Relaxed point defects in Cs2GaAlSe3S (C2/c)

Each is one defect in a periodic cell, named by the atoms that it adds and removes. Nearby atoms may have rearranged, and its site needn't be the most stable one. Unless it was free, the lattice is the bulk crystal's, which may come from another functional.

S in place of one Cs atom (Al8Cs15Ga8S9Se24, charge -1), loosely relaxed in r2SCAN:
64
Lattice="0 -10.9697 0 -10.9712 0 0.001 2.7374 0 -16.579" pbc="T T T"
Se -3.408 -8.947 -15.259
Se 2.081 -3.461 -15.264
S -0.622 -6.227 -15.11
S -6.169 -0.669 -15.11
Cs -3.443 -3.425 -14.952
Cs 2.05 -8.946 -14.921
Cs -6.098 -6.166 -14.933
Cs -0.655 -0.726 -14.941
Al -4.816 -10.309 -13.8
Ga -1.981 -7.599 -13.76
Al 0.728 -4.882 -13.81
Ga -7.53 -2.044 -13.759
Se -0.553 -9.03 -12.49
Se -6.232 -8.897 -12.531
Se -8.82 -6.292 -12.544
Se -3.359 -6.111 -12.493
Se -0.735 -3.522 -12.528
Se -6.07 -3.44 -12.48
Se -3.444 -0.782 -12.511
Se 2.026 -0.603 -12.494
Al -2.03 -10.372 -11.19
Ga -4.784 -7.545 -11.199
Al -7.484 -4.867 -11.192
Ga 0.676 -2.099 -11.205
Cs -0.407 -6.45 -10.051
Cs -3.391 -3.45 -9.989
Cs -6.329 -0.484 -10.021
S -6.083 -6.122 -9.876
S -0.782 -0.824 -9.901
Se -8.893 -3.514 -9.755
Se -3.387 -8.955 -9.73
S -8.864 -10.745 -7.903
Se -4.838 -1.995 -6.937
Cs -1.734 -10.172 -6.796
Cs -4.756 -7.454 -6.766
Se 0.703 -7.344 -6.819
Cs 0.406 -2.37 -6.754
Cs -7.524 -4.751 -6.679
S -2.141 -4.808 -6.721
S -7.443 -9.974 -6.606
Al -0.743 -6.059 -5.386
Ga -3.468 -3.379 -5.426
Al -6.175 -0.65 -5.442
Ga -8.968 -8.691 -5.286
Se -4.823 -10.128 -4.198
Se -7.705 -1.968 -4.215
Se -10.272 -10.305 -4.113
Se -2.184 -7.474 -4.132
Se -4.846 -4.833 -4.111
Se -2.02 -1.967 -4.14
Se -7.455 -7.379 -4.005
Se 0.601 -4.634 -4.033
Ga -6.263 -3.351 -2.872
Al -3.451 -0.575 -2.86
Ga -0.738 -8.87 -2.84
Al -8.948 -6.031 -2.747
Cs -7.58 -10.232 -1.67
Cs -4.741 -7.509 -1.598
Cs -2.142 -4.73 -1.642
Cs -10.294 -1.952 -1.607
S -2.112 -10.241 -1.529
S -7.611 -4.662 -1.482
Se -10.327 -7.473 -1.35
Se -4.866 -1.939 -1.421

S in place of one Cs atom (Al8Cs15Ga8S9Se24, charge -3), loosely relaxed in r2SCAN:
64
Lattice="0 -10.9697 0 -10.9712 0 0.001 2.7374 0 -16.579" pbc="T T T"
Cs -4.179 -3.938 -15.222
Se -3.449 -8.866 -15.13
Se 1.773 -3.12 -14.998
Cs 2.437 -8.224 -14.918
S -0.71 -6.067 -14.913
S -6.212 -0.595 -14.931
Cs -0.744 -0.583 -14.884
Al -4.83 -10.241 -13.675
Ga -2.069 -7.472 -13.646
Al 0.589 -4.676 -13.611
Ga -7.607 -1.945 -13.6
Se -0.602 -8.894 -12.381
Se -3.425 -0.697 -12.383
Se -6.244 -8.884 -12.317
Se 1.969 -6.086 -12.26
Se -3.443 -6.004 -12.342
Se -6.134 -3.349 -12.32
Se -0.854 -3.344 -12.267
Se 2.008 -0.45 -12.291
Al -2.048 -10.251 -11.065
Ga -4.828 -7.448 -11.076
Al -7.533 -4.729 -11.024
Ga 0.645 -1.957 -11.032
Cs -8.846 -8.841 -9.867
Cs -0.723 -6.148 -9.889
Cs -3.44 -3.429 -9.904
Cs -6.173 -0.628 -9.911
S -6.183 -6.083 -9.723
S -0.722 -0.584 -9.712
Se -3.411 -8.853 -9.603
Se -8.877 -3.329 -9.558
Se -4.732 -2.07 -6.964
Se 0.775 -7.561 -6.904
S -7.465 -10.355 -6.796
S -1.84 -4.828 -6.834
Cs -2.034 -10.355 -6.657
Cs -4.939 -7.669 -6.57
Cs 0.668 -2.216 -6.606
Cs -7.537 -4.918 -6.443
Ga -3.245 -3.481 -5.553
Al -6.156 -0.734 -5.496
Ga -8.801 -8.962 -5.361
Al -0.592 -6.204 -5.416
Se 0.708 -10.599 -4.382
Se -2.115 -7.649 -4.281
Se -4.574 -4.961 -4.317
Se -4.787 -10.319 -4.157
Se -7.528 -2.126 -4.152
Se -1.915 -2.085 -4.161
Se -7.543 -7.552 -3.982
Se -10.254 -4.83 -4.01
Ga -0.694 -9.182 -3.028
Ga -5.963 -3.543 -2.971
Al -3.412 -0.787 -2.845
Al -9.071 -5.992 -2.159
S -6.922 -5.111 -1.75
Cs -7.545 -10.362 -1.664
Cs -4.639 -7.678 -1.673
S -2.089 -10.428 -1.61
Se -10.318 -8.058 -1.514
Cs -1.916 -4.967 -1.522
Cs -10.295 -2.078 -1.5
Se -4.719 -2.154 -1.377
S -9.773 -5.157 -0.21

S in place of one Cs atom (Al8Cs15Ga8S9Se24, charge -2, atomic moments summing to 0.6 μB), relaxed in r2SCAN:
64
Lattice="0 -10.9697 0 -10.9712 0 0.001 2.7374 0 -16.579" pbc="T T T"
Se -3.409 -8.936 -15.125
Cs -3.939 -3.845 -15.101
Se 1.894 -3.297 -15.056
S -6.182 -0.646 -14.952
S -0.678 -6.152 -14.948
Cs -0.725 -0.694 -14.854
Cs 2.245 -8.65 -14.824
Al -4.803 -10.298 -13.669
Ga -2.042 -7.533 -13.641
Al 0.624 -4.777 -13.639
Ga -7.568 -2.013 -13.632
Se -3.429 -6.065 -12.357
Se -6.229 -8.924 -12.349
Se -0.589 -8.935 -12.333
Se 2.023 -6.175 -12.316
Se -6.125 -3.409 -12.329
Se -0.833 -3.418 -12.331
Se -3.432 -0.763 -12.347
Se 2.017 -0.538 -12.331
Ga -4.82 -7.503 -11.079
Ga 0.638 -2.028 -11.06
Al -2.052 -10.303 -11.045
Al -7.526 -4.8 -11.036
Cs -8.865 -8.881 -9.877
Cs -0.697 -6.173 -9.899
Cs -3.428 -3.444 -9.895
Cs -6.192 -0.672 -9.909
S -6.181 -6.142 -9.725
S -0.716 -0.657 -9.715
Se -3.414 -8.898 -9.585
Se -8.902 -3.4 -9.577
Se 0.749 -7.543 -6.906
Se -4.782 -2.047 -6.926
S -1.913 -4.796 -6.825
S -7.494 -10.285 -6.739
Cs -2.039 -10.313 -6.629
Cs -4.931 -7.619 -6.583
Cs 0.661 -2.14 -6.616
Cs -7.54 -4.848 -6.471
Al -0.633 -6.16 -5.456
Ga -3.3 -3.448 -5.515
Al -6.174 -0.678 -5.456
Ga -8.86 -8.921 -5.358
Se 0.682 -10.499 -4.271
Se -2.143 -7.587 -4.288
Se -4.62 -4.918 -4.234
Se -4.807 -10.243 -4.129
Se -10.274 -4.765 -4.091
Se -7.576 -2.07 -4.134
Se -1.949 -2.048 -4.142
Se -7.575 -7.522 -3.934
Ga -0.757 -9.074 -2.966
Ga -5.987 -3.426 -2.946
Al -3.421 -0.711 -2.834
Al -9.042 -6.08 -2.445
S -6.96 -5.054 -1.721
S -2.114 -10.35 -1.566
Cs -7.591 -10.277 -1.598
Cs -4.632 -7.632 -1.607
Cs -1.888 -4.922 -1.553
Cs -10.384 -1.874 -1.551
Se -10.432 -7.849 -1.432
Se -4.725 -2.085 -1.368
S -9.342 -4.929 -0.493

S in place of one Cs atom (Al8Cs15Ga8S9Se24, charge -4, atomic moments summing to 0.6 μB), relaxed in r2SCAN:
64
Lattice="0 -10.9697 0 -10.9712 0 0.001 2.7374 0 -16.579" pbc="T T T"
Se -3.544 -9.027 -15.241
Cs -4.127 -3.955 -15.149
S -0.615 -5.915 -15.017
Se 1.771 -3.049 -15.041
Cs 2.347 -8.342 -14.879
S -6.226 -0.622 -14.933
Cs -0.789 -0.574 -14.84
Ga -2.036 -7.498 -13.821
Al -4.84 -10.275 -13.721
Al 0.627 -4.617 -13.688
Ga -7.613 -1.944 -13.616
Se -6.24 -8.892 -12.351
Se -0.612 -8.888 -12.295
Se -3.423 -6.054 -12.34
Se 1.981 -6.059 -12.324
Se -6.145 -3.351 -12.299
Se -0.839 -3.344 -12.289
Se -3.458 -0.704 -12.344
Se 2.016 -0.458 -12.243
Ga -4.825 -7.462 -11.093
Al -2.058 -10.257 -11.037
Al -7.547 -4.739 -11.025
Ga 0.632 -1.968 -11.023
Cs -0.727 -6.156 -9.952
Cs -3.457 -3.453 -9.956
Cs -8.832 -8.798 -9.914
Cs -6.18 -0.621 -9.924
S -6.233 -6.118 -9.72
S -0.776 -0.654 -9.674
Se -3.447 -8.874 -9.569
Se -8.904 -3.365 -9.538
Se -4.713 -2.07 -6.965
Se 0.784 -7.562 -6.885
S -7.448 -10.336 -6.782
S -1.819 -4.827 -6.821
Cs -2.029 -10.324 -6.631
Cs -4.931 -7.661 -6.571
Cs 0.666 -2.204 -6.596
Cs -7.527 -4.922 -6.453
Ga -3.231 -3.475 -5.549
Al -6.132 -0.724 -5.501
Al -0.576 -6.195 -5.401
Ga -8.785 -8.952 -5.343
Se -10.25 -10.583 -4.358
Se -2.107 -7.637 -4.272
Se -4.564 -4.96 -4.319
Se -4.772 -10.303 -4.151
Se -7.512 -2.138 -4.192
Se -1.903 -2.083 -4.15
Se -7.529 -7.545 -3.954
Se -10.235 -4.823 -3.995
Ga -0.693 -9.169 -3.013
Ga -5.949 -3.535 -2.982
Al -3.399 -0.777 -2.845
Al -9.081 -5.976 -2.117
Cs -7.568 -10.359 -1.671
S -6.935 -5.071 -1.73
S -2.083 -10.419 -1.606
Cs -4.646 -7.664 -1.585
Se -10.349 -8.027 -1.48
Cs -1.932 -4.959 -1.504
Cs -10.264 -2.064 -1.474
Se -4.705 -2.155 -1.399
S -9.762 -5.153 -0.171

S in place of one Ga atom (Al8Cs16Ga7S9Se24, charge +1), loosely relaxed in r2SCAN:
64
Lattice="0 -10.9697 0 -10.9712 0 0.001 2.7374 0 -16.579" pbc="T T T"
Se -3.426 -8.95 -15.195
Se 2.078 -3.469 -15.193
S -0.665 -6.193 -15.044
S -6.15 -0.706 -15.035
Cs 2.04 -8.949 -14.904
Cs -6.14 -6.198 -14.883
Cs -3.461 -3.443 -14.939
Cs -0.657 -0.708 -14.907
Al -4.8 -10.34 -13.739
Ga -2.022 -7.569 -13.711
Al 0.689 -4.859 -13.748
Ga -7.506 -2.083 -13.701
Se -0.77 -3.472 -12.478
Se -6.248 -8.964 -12.45
Se -0.569 -8.964 -12.416
Se -8.906 -6.291 -12.439
Se -3.428 -6.096 -12.446
Se -6.068 -3.497 -12.412
Se -3.404 -0.788 -12.442
Se -8.908 -0.619 -12.426
Ga -4.814 -7.561 -11.152
Ga 0.663 -2.085 -11.155
Al -2.024 -10.339 -11.132
Al -7.527 -4.869 -11.129
Cs -0.683 -6.206 -10.027
Cs -6.113 -0.774 -10.025
Cs -8.843 -8.966 -9.88
Cs -3.371 -3.451 -9.946
S -6.185 -6.198 -9.818
S -0.69 -0.706 -9.819
Se -3.387 -8.929 -9.686
Se -8.927 -3.496 -9.682
S -7.294 -10.525 -7.021
Se -4.7 -2.123 -6.895
Se 0.571 -7.387 -6.791
S -2.022 -4.776 -6.756
Cs -2.172 -10.358 -6.685
Cs -4.966 -7.648 -6.749
Cs -7.429 -4.655 -6.676
Cs 0.763 -1.927 -6.749
Al -6.122 -0.7 -5.547
S -9.094 -8.71 -5.428
Ga -3.363 -3.441 -5.404
Al -0.826 -5.985 -5.312
Se -4.818 -10.198 -4.154
Se 0.639 -10.16 -4.201
Se -7.656 -7.47 -4.163
Se -7.625 -1.999 -4.181
Se -2.25 -7.452 -4.132
Se -4.793 -4.912 -4.123
Se 0.641 -4.609 -4.087
Se -1.926 -2.009 -4.089
Ga -6.19 -3.401 -2.889
Ga -0.83 -8.778 -2.784
Al -9.019 -6.026 -2.752
Al -3.428 -0.637 -2.849
Cs -7.501 -10.328 -1.625
S -7.505 -4.853 -1.557
Cs -2.145 -4.724 -1.56
S -2.03 -10.296 -1.544
Cs -4.775 -7.532 -1.535
Cs -10.241 -2.006 -1.537
Se -10.305 -7.51 -1.361
Se -4.797 -2.03 -1.389

S in place of one Al atom (Al7Cs16Ga8S9Se24, charge +1), loosely relaxed in r2SCAN:
64
Lattice="0 -10.9697 0 -10.9712 0 0.001 2.7374 0 -16.579" pbc="T T T"
Se -3.437 -8.926 -15.195
Se 2.056 -3.452 -15.197
Cs -6.171 -6.19 -14.971
S -0.673 -6.173 -15.032
S -6.163 -0.687 -15.028
Cs 1.999 -8.939 -14.884
Cs -3.455 -3.421 -14.941
Cs -0.678 -0.7 -14.897
Al -4.813 -10.314 -13.74
Ga -2.041 -7.541 -13.706
Al 0.678 -4.836 -13.741
Ga -7.521 -2.069 -13.706
Se -6.264 -8.921 -12.469
Se -3.45 -6.067 -12.452
Se -0.773 -3.446 -12.467
Se -0.594 -8.944 -12.411
Se -8.904 -6.26 -12.439
Se -6.067 -3.47 -12.42
Se -3.427 -0.771 -12.436
Se 2.044 -0.6 -12.44
Ga -4.829 -7.53 -11.156
Ga 0.664 -2.065 -11.15
Al -2.049 -10.317 -11.128
Al -7.526 -4.835 -11.131
Cs -0.691 -6.18 -9.987
Cs -6.18 -0.693 -9.989
Cs -8.881 -8.9 -9.941
Cs -3.391 -3.424 -9.939
S -6.188 -6.165 -9.817
S -0.7 -0.685 -9.827
Se -3.425 -8.917 -9.68
Se -8.899 -3.449 -9.671
Se 0.757 -7.452 -6.869
Se -4.785 -2.002 -6.929
Cs -4.835 -7.518 -6.752
Cs 0.666 -2.027 -6.767
Cs -2.078 -10.3 -6.693
S -7.474 -10.141 -6.728
S -1.888 -4.728 -6.706
Cs -7.488 -4.733 -6.648
Ga -3.377 -3.399 -5.456
Al -6.169 -0.605 -5.474
Ga -8.966 -8.944 -5.427
Al -0.72 -6.206 -5.437
Se 0.654 -10.437 -4.193
Se -2.219 -7.553 -4.227
Se -4.763 -4.876 -4.201
Se -7.63 -1.996 -4.231
Se -4.813 -10.152 -4.144
Se -1.935 -2.039 -4.123
Se -10.266 -4.81 -3.982
Se -7.573 -7.5 -3.94
Ga -0.856 -9.053 -2.941
Ga -6.101 -3.327 -2.949
Al -3.432 -0.658 -2.854
S -8.955 -6.186 -2.68
Cs -7.537 -10.352 -1.585
Cs -2.151 -4.763 -1.59
S -7.378 -4.619 -1.585
S -2.135 -10.339 -1.527
Cs -4.728 -7.545 -1.545
Cs -10.264 -2.018 -1.541
Se -10.522 -7.754 -1.428
Se -4.773 -2.002 -1.404

S in place of one Al atom (Al7Cs16Ga8S9Se24, charge +2, atomic moments summing to 0.6 μB), loosely relaxed in r2SCAN:
64
Lattice="0 -10.9697 0 -10.9712 0 0.001 2.7374 0 -16.579" pbc="T T T"
Se -3.44 -8.927 -15.189
Se 2.061 -3.46 -15.192
S -0.688 -6.167 -15.028
S -6.154 -0.704 -15.027
Cs -6.185 -6.2 -14.922
Cs -3.46 -3.432 -14.864
Cs -0.695 -0.711 -14.91
Cs 1.977 -8.964 -14.829
Al -4.811 -10.325 -13.737
Ga -2.044 -7.545 -13.701
Al 0.674 -4.839 -13.738
Ga -7.515 -2.08 -13.702
Se -6.267 -8.932 -12.464
Se -0.776 -3.444 -12.46
Se -0.598 -8.947 -12.405
Se -8.908 -6.265 -12.435
Se -3.459 -6.079 -12.436
Se -6.07 -3.484 -12.409
Se -3.42 -0.775 -12.431
Se 2.049 -0.607 -12.434
Al -2.043 -10.324 -11.114
Ga -4.827 -7.555 -11.128
Al -7.53 -4.846 -11.115
Ga 0.66 -2.062 -11.13
Cs -0.693 -6.178 -9.976
Cs -6.18 -0.691 -9.978
Cs -8.886 -8.906 -9.935
Cs -3.384 -3.417 -9.924
S -6.19 -6.182 -9.808
S -0.694 -0.682 -9.809
Se -3.417 -8.934 -9.665
Se -8.907 -3.45 -9.669
Se 0.766 -7.444 -6.866
Se -4.791 -2.006 -6.897
Cs -4.793 -7.522 -6.777
Cs 0.666 -1.979 -6.791
Cs -2.067 -10.28 -6.66
S -7.49 -10.159 -6.73
Cs -7.463 -4.731 -6.73
S -1.911 -4.731 -6.711
Ga -3.378 -3.411 -5.454
Al -6.187 -0.603 -5.473
Ga -8.955 -8.934 -5.429
Al -0.706 -6.185 -5.446
Se -2.166 -7.509 -4.167
Se -4.749 -4.927 -4.197
Se -7.689 -1.973 -4.228
Se -10.287 -10.391 -4.131
Se -4.831 -10.167 -4.124
Se -7.43 -7.483 -4.072
Se -10.244 -4.67 -4.112
Se -1.957 -2.048 -4.103
Ga -6.099 -3.318 -3.114
S -8.791 -6.024 -2.918
Ga -0.814 -9.006 -2.846
Al -3.463 -0.682 -2.83
S -7.579 -4.806 -1.805
Cs -7.585 -10.287 -1.57
Cs -2.089 -4.804 -1.578
S -2.153 -10.357 -1.512
Cs -4.634 -7.629 -1.507
Cs -10.364 -1.908 -1.505
Se -4.87 -2.098 -1.433
Se -10.531 -7.74 -1.259

Se in place of one Cs atom (Al8Cs15Ga8S8Se25, charge +1), relaxed in r2SCAN:
64
Lattice="0 -10.9697 0 -10.9712 0 0.001 2.7374 0 -16.579" pbc="T T T"
Se 1.999 -3.412 -15.255
Se -3.411 -8.969 -15.247
Cs -3.663 -3.664 -15.181
Cs 2.134 -8.824 -15.087
S -0.708 -6.173 -15.071
S -6.18 -0.671 -15.07
Cs -0.688 -0.691 -14.953
Al -4.792 -10.321 -13.819
Ga -2.056 -7.587 -13.811
Al 0.64 -4.798 -13.835
Ga -7.584 -2.045 -13.831
Se -6.158 -6.128 -13.149
Se -6.218 -8.81 -12.512
Se -8.837 -6.228 -12.529
Se -3.592 -6.135 -12.484
Se -6.123 -3.559 -12.508
Se -0.64 -8.874 -12.383
Se -0.777 -3.516 -12.435
Se -3.514 -0.76 -12.403
Se -8.867 -0.626 -12.411
Ga 0.667 -2.087 -11.16
Al -2.045 -10.346 -11.135
Al -7.513 -4.889 -11.003
Ga -4.805 -7.607 -10.914
Cs -8.934 -8.968 -9.872
Cs -0.715 -6.164 -9.864
Cs -3.354 -3.389 -9.865
Cs -6.208 -0.681 -9.86
S -0.693 -0.706 -9.848
S -6.188 -6.203 -9.671
Se -8.899 -3.47 -9.656
Se -3.384 -8.987 -9.587
Se 0.693 -7.523 -6.938
Se -4.77 -2.013 -6.929
S -7.498 -10.265 -6.811
S -2.025 -4.777 -6.812
Cs -2.021 -10.285 -6.55
Cs -4.812 -7.547 -6.583
Cs -7.511 -4.774 -6.554
Cs 0.662 -2.051 -6.643
Ga -8.873 -8.917 -5.462
Al -0.695 -6.125 -5.495
Ga -3.374 -3.412 -5.454
Al -6.163 -0.623 -5.483
Se -10.263 -10.374 -4.178
Se -4.785 -10.195 -4.153
Se -7.447 -7.515 -4.166
Se -2.129 -7.511 -4.206
Se -4.761 -4.872 -4.182
Se 0.695 -4.708 -4.207
Se -7.618 -1.998 -4.218
Se -1.953 -2.029 -4.124
Ga -0.664 -8.883 -2.881
Al -8.894 -6.124 -2.882
Ga -6.183 -3.412 -2.921
Al -3.399 -0.641 -2.832
Cs -7.579 -10.244 -1.715
Cs -4.783 -7.508 -1.688
Cs -2.036 -4.817 -1.717
Cs -10.208 -2.079 -1.69
S -2.041 -10.263 -1.56
S -7.536 -4.783 -1.627
Se -10.254 -7.491 -1.423
Se -4.799 -2.039 -1.408

Se in place of one Cs atom (Al8Cs15Ga8S8Se25, charge -1), relaxed in r2SCAN:
64
Lattice="0 -10.9697 0 -10.9712 0 0.001 2.7374 0 -16.579" pbc="T T T"
Se -3.533 -8.89 -15.251
Se 1.927 -3.377 -15.268
S -0.784 -6.123 -15.103
S -6.269 -0.624 -15.101
Cs 1.911 -8.847 -14.952
Cs -3.538 -3.397 -14.957
Cs -6.25 -6.169 -14.948
Cs -0.768 -0.619 -14.921
Al -4.912 -10.268 -13.793
Al 0.558 -4.786 -13.797
Ga -7.634 -2.015 -13.783
Ga -2.139 -7.49 -13.742
Se -6.18 -3.475 -12.571
Se -0.869 -3.372 -12.551
Se -6.37 -8.916 -12.493
Se -0.705 -8.907 -12.483
Se 1.966 -6.195 -12.535
Se -3.572 -6.03 -12.537
Se -3.509 -0.724 -12.5
Se 1.958 -0.539 -12.486
Al -2.153 -10.254 -11.172
Ga -4.937 -7.486 -11.213
Al -7.643 -4.78 -11.216
Ga 0.56 -2.012 -11.207
Cs -6.213 -0.918 -10.168
Cs -9.118 -8.698 -9.979
S -6.267 -6.055 -9.912
Cs -3.144 -3.694 -9.918
S -0.812 -0.64 -9.871
Se -3.53 -8.842 -9.746
Se -9 -3.387 -9.745
Se -6.271 -9.493 -7.858
Se 0.569 -7.443 -6.894
Se -4.865 -2.077 -6.893
Cs -4.483 -6.895 -6.848
Cs -2.295 -10.206 -6.716
Cs -7.671 -4.841 -6.712
S -1.978 -4.604 -6.656
Cs 0.499 -2.021 -6.738
S -7.843 -10.425 -6.56
Al -0.725 -6.047 -5.402
Ga -3.45 -3.347 -5.356
Al -6.196 -0.688 -5.415
Ga -9.088 -8.754 -5.343
Se -4.891 -10.139 -4.162
Se -7.487 -7.457 -4.161
Se -7.699 -2.027 -4.152
Se 0.566 -10.342 -4.146
Se -2.212 -7.423 -4.143
Se -4.824 -4.834 -4.059
Se 0.66 -4.65 -4.087
Se -2.034 -1.927 -4.069
Ga -0.797 -8.858 -2.855
Al -8.93 -6.104 -2.821
Ga -6.254 -3.385 -2.815
Al -3.519 -0.569 -2.813
Cs -7.64 -10.231 -1.681
Cs -4.836 -7.5 -1.609
Cs -2.133 -4.755 -1.629
Cs -10.322 -1.987 -1.596
S -2.181 -10.185 -1.526
S -7.589 -4.791 -1.506
Se -10.322 -7.51 -1.392
Se -4.888 -1.958 -1.355

Se in place of one Cs atom (Al8Cs15Ga8S8Se25, charge -3), loosely relaxed in r2SCAN:
64
Lattice="0 -10.9697 0 -10.9712 0 0.001 2.7374 0 -16.579" pbc="T T T"
Se -3.376 -8.947 -15.276
Se 2.059 -3.38 -15.262
S -0.548 -6.195 -15.106
S -6.17 -0.564 -15.109
Cs 2.051 -8.909 -14.953
Cs -6.092 -6.151 -14.969
Cs -3.45 -3.432 -14.932
Cs -0.687 -0.715 -14.915
Al -4.798 -10.24 -13.783
Ga -1.939 -7.574 -13.797
Al 0.768 -4.824 -13.793
Ga -7.523 -1.95 -13.784
Se -0.519 -8.998 -12.521
Se -6.198 -8.809 -12.515
Se -8.732 -6.192 -12.538
Se -3.251 -6.056 -12.545
Se -0.693 -3.486 -12.477
Se -6.029 -3.288 -12.538
Se -3.442 -0.712 -12.467
Se 2.04 -0.513 -12.512
Al -1.997 -10.295 -11.174
Ga -4.702 -7.44 -11.226
Al -7.385 -4.722 -11.22
Ga 0.726 -2.023 -11.199
Cs -0.124 -6.498 -9.952
S -5.76 -5.769 -10.047
Cs -3.291 -3.336 -9.94
S -0.705 -0.719 -9.888
Se -8.805 -3.374 -9.75
Cs -6.58 -0.097 -9.767
Se -3.323 -8.858 -9.743
Se -7.701 -7.846 -8.405
Se -4.9 -2.141 -6.857
Se 0.13 -7.726 -6.775
Cs -4.682 -7.438 -6.745
Cs -7.59 -4.799 -6.668
S -2.128 -4.814 -6.653
S -7.874 -10.841 -6.578
Cs 0.515 -2.144 -6.578
Cs -2.15 -10.39 -6.517
Ga -8.546 -8.581 -6.377
Ga -3.509 -3.478 -5.368
Al -6.319 -0.845 -5.355
Al -0.892 -6.231 -5.306
Se -7.558 -7.604 -4.314
Se -4.925 -10.329 -4.118
Se -4.847 -4.989 -4.084
Se 0.593 -4.816 -4.082
Se 0.559 -10.49 -4.028
Se -7.699 -2.213 -3.981
Se -2.091 -2.091 -4.037
Se -2.309 -7.549 -3.908
Al -8.956 -6.311 -2.892
Ga -0.79 -9.095 -2.818
Ga -6.249 -3.599 -2.753
Al -3.533 -0.715 -2.736
Cs -7.706 -10.263 -1.785
Cs -4.916 -7.595 -1.67
Cs -2.098 -4.853 -1.611
Cs -10.361 -2.048 -1.648
S -7.586 -5.034 -1.5
S -2.291 -10.329 -1.394
Se -10.327 -7.599 -1.353
Se -4.884 -2.141 -1.294

Se in place of one Cs atom (Al8Cs15Ga8S8Se25, charge -2, atomic moments summing to 0.6 μB), loosely relaxed in r2SCAN:
64
Lattice="0 -10.9697 0 -10.9712 0 0.001 2.7374 0 -16.579" pbc="T T T"
Se -3.385 -8.964 -15.261
Se 2.087 -3.43 -15.263
S -0.58 -6.222 -15.114
S -6.165 -0.644 -15.116
Cs -6.117 -6.166 -14.957
Cs 2.05 -8.922 -14.94
Cs -3.473 -3.421 -14.938
Cs -0.654 -0.709 -14.932
Al -4.812 -10.294 -13.797
Ga -1.955 -7.59 -13.774
Al 0.747 -4.86 -13.804
Ga -7.521 -2.011 -13.762
Se -6.227 -8.857 -12.553
Se -0.546 -9.011 -12.477
Se -8.794 -6.249 -12.523
Se -3.328 -6.093 -12.532
Se -0.725 -3.504 -12.52
Se -6.06 -3.378 -12.471
Se -3.456 -0.757 -12.475
Se 2.015 -0.573 -12.508
Al -2.026 -10.344 -11.168
Ga -4.758 -7.507 -11.227
Al -7.456 -4.812 -11.179
Ga 0.675 -2.071 -11.196
Cs -0.322 -6.423 -10.006
Cs -3.368 -3.453 -9.953
S -5.957 -6.004 -9.934
S -0.754 -0.777 -9.873
Cs -6.533 -0.248 -9.893
Se -3.381 -8.913 -9.738
Se -8.864 -3.434 -9.731
Se -8.349 -7.702 -8.068
Se -4.827 -2.093 -6.854
Se -0.008 -7.734 -6.834
Cs -4.947 -7.626 -6.756
S -7.521 -10.65 -6.654
S -2.141 -4.77 -6.723
Cs 0.679 -2.024 -6.685
Cs -2.222 -10.415 -6.605
Cs -7.474 -4.633 -6.592
Ga -8.81 -8.807 -5.87
Al -0.906 -6.124 -5.376
Ga -3.446 -3.444 -5.389
Al -6.179 -0.801 -5.314
Se -10.212 -10.313 -4.249
Se -7.512 -7.552 -4.202
Se 0.644 -4.769 -4.164
Se -4.778 -4.945 -4.086
Se -1.981 -2.08 -4.076
Se -4.83 -10.277 -4.042
Se -2.29 -7.517 -4.01
Se -7.639 -2.126 -3.991
Ga -0.698 -8.971 -2.941
Al -8.919 -6.2 -2.87
Ga -6.179 -3.532 -2.767
Al -3.401 -0.702 -2.763
Cs -7.632 -10.239 -1.716
Cs -10.312 -1.984 -1.682
Cs -4.847 -7.535 -1.629
Cs -2.05 -4.849 -1.63
S -2.021 -10.341 -1.517
S -7.568 -4.914 -1.493
Se -10.296 -7.567 -1.41
Se -4.755 -2.127 -1.313

Se in place of one Ga atom (Al8Cs16Ga7S8Se25, charge +1), loosely relaxed in r2SCAN:
64
Lattice="0 -10.9697 0 -10.9712 0 0.001 2.7374 0 -16.579" pbc="T T T"
Se -3.436 -8.933 -15.187
Se 2.057 -3.449 -15.185
S -0.678 -6.172 -15.048
S -6.159 -0.691 -15.049
Cs 2.026 -8.919 -14.927
Cs -6.16 -6.184 -14.903
Cs -3.463 -3.434 -14.935
Cs -0.669 -0.692 -14.905
Al -4.817 -10.326 -13.743
Ga -2.034 -7.544 -13.713
Al 0.67 -4.839 -13.746
Ga -7.514 -2.06 -13.709
Se -6.263 -8.934 -12.464
Se -0.774 -3.439 -12.475
Se -0.595 -8.95 -12.415
Se -8.913 -6.258 -12.437
Se -3.452 -6.083 -12.449
Se -6.08 -3.47 -12.412
Se -3.421 -0.773 -12.441
Se 2.046 -0.598 -12.441
Al -2.043 -10.326 -11.124
Ga -4.834 -7.542 -11.147
Al -7.531 -4.844 -11.122
Ga 0.653 -2.052 -11.148
Cs -0.726 -6.163 -10.044
Cs -6.165 -0.719 -10.007
Cs -8.886 -8.909 -9.945
Cs -3.399 -3.422 -9.938
S -6.197 -6.18 -9.806
S -0.701 -0.683 -9.806
Se -3.423 -8.929 -9.681
Se -8.915 -3.448 -9.681
Se 0.533 -7.366 -6.97
Se -4.757 -2.077 -6.897
S -7.37 -10.428 -6.85
S -2.07 -4.767 -6.751
Cs -2.106 -10.302 -6.673
Cs -4.786 -7.493 -6.734
Cs -7.498 -4.729 -6.668
Cs 0.61 -2.101 -6.733
Se -8.887 -8.918 -5.523
Al -0.777 -6.049 -5.406
Ga -3.395 -3.431 -5.394
Al -6.096 -0.728 -5.422
Se -2.189 -7.499 -4.163
Se -7.644 -2.013 -4.159
Se 0.651 -10.375 -4.14
Se -4.805 -10.188 -4.127
Se -7.451 -7.484 -4.102
Se -4.797 -4.9 -4.105
Se 0.678 -4.677 -4.133
Se -1.952 -2.027 -4.08
Ga -6.203 -3.417 -2.856
Ga -0.762 -8.851 -2.831
Al -8.955 -6.089 -2.799
Al -3.415 -0.637 -2.817
Cs -7.533 -10.31 -1.607
Cs -2.104 -4.762 -1.596
S -2.036 -10.283 -1.531
Cs -4.724 -7.544 -1.53
S -7.54 -4.832 -1.539
Cs -10.219 -2.07 -1.538
Se -10.251 -7.564 -1.393
Se -4.81 -2.026 -1.386
